Relaxed structures: Pcca BiGaO3(100) on P41212 SiO2(001)

1 cell of BiGaO3(100) on 2 of SiO2(001), with [010] along [100]; the film is strained by +0.3% and −3.7% in the plane and +2.1% along its normal. The learned potential PET-MAD placed the film on the substrate, for up to three pairs of terminations. DFT then relaxed up to 6 Å on each side of the interface, with the rest of the substrate held and the rest of the film rigid, and the same atoms of each slab alone.

The interface (14 Bi, 14 Ga, 86 O and 22 Si atoms), relaxed in r2SCAN+rVV10:
136
Lattice="4.9536 0 0 0 9.9073 0 0 0 51.2" pbc="T T F"
O 4.165 1.311 6.753
O 4.165 6.264 6.753
Si 0.475 0.944 7.498
Si 0.475 5.897 7.498
O 1.103 4.433 7.665
O 1.103 9.386 7.665
O 1.343 1.916 8.434
O 1.343 6.87 8.434
Si 1.529 3.457 8.884
Si 1.529 8.41 8.884
O 3.064 3.669 9.321
O 3.064 8.622 9.321
O 0.587 3.775 10.163
O 0.587 8.728 10.163
Si 4 3.99 10.596
Si 4 8.944 10.596
O 3.791 0.576 11.034
O 3.791 5.53 11.034
O 3.651 3.046 11.854
O 3.651 7.999 11.854
Si 3.441 1.513 12.304
Si 3.441 6.466 12.304
O 1.908 1.303 12.754
O 1.908 6.256 12.754
O 4.385 1.174 13.568
O 4.385 6.128 13.568
Si 0.964 0.964 14.018
Si 0.964 5.918 14.018
O 1.174 4.385 14.468
O 1.174 9.338 14.468
O 1.302 1.908 15.282
O 1.302 6.862 15.282
Si 1.513 3.441 15.732
Si 1.513 8.395 15.732
O 3.046 3.651 16.181
O 3.046 8.605 16.181
O 0.569 3.779 16.995
O 0.569 8.733 16.995
Si 3.989 3.989 17.445
Si 3.989 8.943 17.445
O 3.779 0.569 17.895
O 3.779 5.523 17.895
O 3.651 3.046 18.709
O 3.651 7.999 18.709
Si 3.441 1.513 19.159
Si 3.441 6.466 19.159
O 1.875 6.302 19.518
O 1.933 1.265 19.677
O 4.408 1.218 20.426
O 4.356 6.06 20.417
Si 0.969 5.884 20.779
Si 0.964 1.005 20.95
O 1.301 4.357 21.171
O 1.101 9.394 21.481
O 1.281 6.814 22.041
O 1.317 1.993 22.192
Si 1.607 3.544 22.537
Si 1.407 8.307 22.629
O 3.124 3.75 23.048
O 2.91 8.496 23.153
O 0.665 4.126 23.722
O 0.389 8.4 23.885
O 3.817 6.123 23.954
Si 4.088 4.526 24.1
Si 3.884 7.741 24.205
O 3.903 4.045 25.64
O 2.992 1.254 25.679
O 3.392 8.125 25.695
O 0.696 6.557 26.178
Bi 1.636 9.885 26.504
Ga 3.892 2.43 26.687
Bi 1.508 4.751 26.733
Ga 4.154 7.097 27.034
O 0.557 1.761 27.245
O 2.933 5.965 27.81
O 3.198 3.188 28.227
O 4.686 8.231 28.352
O 2.522 0.267 28.503
O 0.511 5.074 28.665
Bi 1.403 2.019 29.444
Ga 3.914 4.415 29.432
Bi 1.54 6.896 29.486
Ga 3.859 9.374 29.509
O 0.243 0.398 30.308
O 2.695 5.339 30.441
O 4.615 3.346 30.828
O 3.149 8.327 30.876
O 2.581 1.387 31.333
O 0.289 6.344 31.334
Ga 3.909 2.299 32.201
Bi 1.431 4.716 32.198
Ga 3.909 7.253 32.198
Bi 1.434 9.669 32.2
O 0.299 1.4 33.059
O 2.571 6.349 33.061
O 3.215 3.345 33.586
O 4.601 8.305 33.579
O 2.579 0.357 34.098
O 0.29 5.306 34.098
Bi 1.436 1.983 34.965
Ga 3.91 4.4 34.964
Bi 1.433 6.936 34.963
Ga 3.91 9.354 34.964
O 0.299 0.345 35.825
O 2.57 5.303 35.824
O 4.603 3.352 36.349
O 3.215 8.299 36.342
O 2.581 1.387 36.863
O 0.289 6.344 36.864
Ga 3.909 2.299 37.73
Bi 1.431 4.716 37.727
Ga 3.909 7.253 37.728
Bi 1.434 9.669 37.729
O 0.299 1.4 38.588
O 2.571 6.349 38.59
O 3.17 3.451 38.976
O 4.636 8.27 39.09
O 2.54 0.313 39.649
O 0.482 5.143 39.749
Ga 3.934 4.316 40.417
Bi 1.468 6.872 40.546
Ga 3.865 9.264 40.457
Bi 1.391 1.97 40.572
O 0.255 0.235 41.352
O 2.935 5.52 41.383
O 4.414 2.966 41.554
O 3.28 8.185 41.827
O 2.321 1.267 42.548
O 0.566 6.175 42.663
Ga 3.739 6.619 42.707
Ga 3.628 2.453 43.156
Bi 0.928 9.864 43.367
O 2.896 3.928 43.894
O 4.751 1.453 44.166
O 2.913 6.711 44.322
Bi 1.47 5.265 44.434

The strained slab of Pcca BiGaO3(100) alone (14 Bi, 14 Ga and 42 O atoms), relaxed in r2SCAN+rVV10:
70
Lattice="4.9536 0 0 0 9.9073 0 0 0 32" pbc="T T F"
Bi 1.369 5.265 6.536
O 4.862 6.695 6.649
O 3.061 1.434 6.824
O 4.893 3.916 7.052
Bi 1.935 9.851 7.635
Ga 4.188 2.445 7.825
O 2.275 6.182 8.305
Ga 4.058 6.623 8.27
O 0.551 1.28 8.434
O 4.514 8.192 9.137
O 3.406 2.943 9.429
O 2.583 0.221 9.647
O 4.854 5.514 9.591
Bi 1.466 1.95 10.434
Bi 1.387 6.851 10.431
Ga 3.941 9.255 10.527
Ga 3.873 4.306 10.556
O 2.366 5.118 11.204
O 0.302 0.304 11.336
O 3.174 8.248 11.882
O 4.629 3.453 12.001
O 2.58 1.377 12.389
O 0.288 6.334 12.39
Ga 3.908 2.29 13.256
Bi 1.43 4.707 13.253
Ga 3.909 7.243 13.254
Bi 1.433 9.659 13.255
O 0.299 1.39 14.114
O 2.571 6.34 14.116
O 3.214 3.336 14.641
O 4.601 8.295 14.634
O 2.578 0.348 15.154
O 0.289 5.297 15.153
Bi 1.435 1.974 16.02
Ga 3.909 4.39 16.02
Bi 1.433 6.926 16.018
Ga 3.909 9.345 16.019
O 0.298 0.335 16.88
O 2.569 5.293 16.879
O 4.602 3.343 17.404
O 3.215 8.29 17.397
O 2.58 1.377 17.918
O 0.288 6.334 17.919
Ga 3.908 2.29 18.785
Bi 1.43 4.707 18.783
Ga 3.909 7.243 18.783
Bi 1.433 9.659 18.784
O 0.299 1.39 19.643
O 2.571 6.34 19.646
O 3.169 3.441 20.031
O 4.635 8.261 20.146
O 2.539 0.303 20.704
O 0.481 5.133 20.804
Ga 3.934 4.307 21.472
Ga 3.864 9.255 21.512
Bi 1.39 1.96 21.627
Bi 1.468 6.863 21.601
O 0.254 0.226 22.408
O 2.935 5.51 22.439
O 4.413 2.956 22.61
O 3.279 8.175 22.882
O 2.321 1.258 23.604
O 0.565 6.166 23.718
Ga 3.738 6.61 23.762
Ga 3.628 2.443 24.211
Bi 0.927 9.855 24.422
O 2.895 3.918 24.949
O 4.75 1.444 25.222
O 2.912 6.701 25.377
Bi 1.47 5.256 25.489

The interface (14 Bi, 14 Ga, 86 O and 22 Si atoms), relaxed in r2SCAN+rVV10:
136
Lattice="4.9536 0 0 0 9.9073 0 0 0 51.2" pbc="T T F"
O 3.043 1.301 6.557
O 3.043 6.255 6.557
Si 1.907 0.943 7.483
Si 1.907 5.896 7.483
O 1.261 4.457 7.782
O 1.261 9.41 7.782
O 1.221 1.936 8.554
O 1.221 6.889 8.554
Si 1.504 3.454 9.029
Si 1.504 8.407 9.029
O 3.039 3.633 9.502
O 3.039 8.587 9.502
O 0.56 3.786 10.29
O 0.56 8.74 10.29
Si 3.986 3.989 10.757
Si 3.986 8.943 10.757
O 3.769 0.571 11.2
O 3.769 5.525 11.2
O 3.651 3.046 12.022
O 3.651 7.999 12.022
Si 3.441 1.513 12.472
Si 3.441 6.466 12.472
O 1.908 1.303 12.921
O 1.908 6.256 12.921
O 4.385 1.174 13.735
O 4.385 6.128 13.735
Si 0.964 0.964 14.185
Si 0.964 5.918 14.185
O 1.174 4.385 14.635
O 1.174 9.338 14.635
O 1.302 1.908 15.449
O 1.302 6.862 15.449
Si 1.513 3.441 15.899
Si 1.513 8.395 15.899
O 3.046 3.651 16.349
O 3.046 8.605 16.349
O 0.569 3.779 17.163
O 0.569 8.733 17.163
Si 3.989 3.989 17.613
Si 3.989 8.943 17.613
O 3.779 0.569 18.063
O 3.779 5.523 18.063
O 3.651 3.046 18.877
O 3.651 7.999 18.877
Si 3.441 1.513 19.327
Si 3.441 6.466 19.327
O 1.88 6.211 19.662
O 1.93 1.293 19.844
O 4.409 1.16 20.582
O 4.362 6.195 20.613
Si 0.961 5.903 20.947
Si 0.97 0.994 21.114
O 1.05 4.355 21.371
O 1.207 9.392 21.649
O 1.474 6.822 22.157
O 1.257 1.981 22.365
Si 1.374 3.55 22.736
Si 1.613 8.308 22.764
O 2.867 3.91 23.2
O 3.108 8.555 23.312
O 0.367 3.941 23.938
O 3.864 6.198 24.118
O 0.637 8.313 24.058
Si 3.86 4.572 24.293
Si 4.083 7.786 24.358
O 3.37 4.154 25.775
O 2.981 1.105 25.914
O 3.848 8.194 25.91
O 0.67 5.693 26.376
Bi 1.596 2.361 26.719
Ga 3.856 9.825 26.925
Bi 1.475 7.489 26.954
Ga 4.106 5.122 27.173
O 0.53 0.589 27.459
O 2.901 6.244 28.006
O 4.647 3.959 28.472
O 3.174 9.065 28.47
O 2.475 2.071 28.718
O 0.48 7.17 28.886
Bi 1.369 0.32 29.655
Ga 3.832 2.877 29.695
Bi 1.499 5.342 29.683
Ga 3.886 7.82 29.656
O 0.203 1.945 30.517
O 2.658 6.886 30.641
O 3.125 3.933 31.057
O 4.582 8.884 31.053
O 2.547 0.952 31.538
O 0.256 5.902 31.539
Ga 3.875 0.039 32.405
Bi 1.401 2.577 32.404
Ga 3.876 4.992 32.403
Bi 1.397 7.529 32.402
O 0.266 0.939 33.263
O 2.538 5.896 33.266
O 4.568 3.941 33.783
O 3.181 8.9 33.79
O 2.545 1.981 34.303
O 0.256 6.939 34.303
Bi 1.403 0.355 35.169
Ga 3.877 2.891 35.168
Bi 1.4 5.31 35.167
Ga 3.876 7.846 35.169
O 0.265 1.993 36.029
O 2.536 6.943 36.028
O 3.182 3.946 36.546
O 4.569 8.893 36.553
O 2.547 0.952 37.067
O 0.256 5.902 37.068
Ga 3.875 0.039 37.935
Bi 1.401 2.577 37.934
Ga 3.876 4.992 37.932
Bi 1.397 7.529 37.932
O 0.266 0.939 38.792
O 2.538 5.896 38.795
O 3.136 8.795 39.18
O 4.602 3.975 39.295
O 2.507 2.025 39.853
O 0.449 7.103 39.953
Ga 3.901 7.929 40.621
Ga 3.831 2.981 40.661
Bi 1.435 5.373 40.75
Bi 1.357 0.368 40.776
O 0.222 2.103 41.557
O 2.902 6.726 41.588
O 4.38 9.28 41.759
O 3.246 4.06 42.031
O 2.288 1.071 42.753
Ga 3.705 5.626 42.911
O 0.532 6.07 42.867
Ga 3.595 9.792 43.36
Bi 0.894 2.381 43.571
O 2.862 8.318 44.098
O 4.718 0.885 44.371
O 2.879 5.535 44.526
Bi 1.437 6.98 44.639
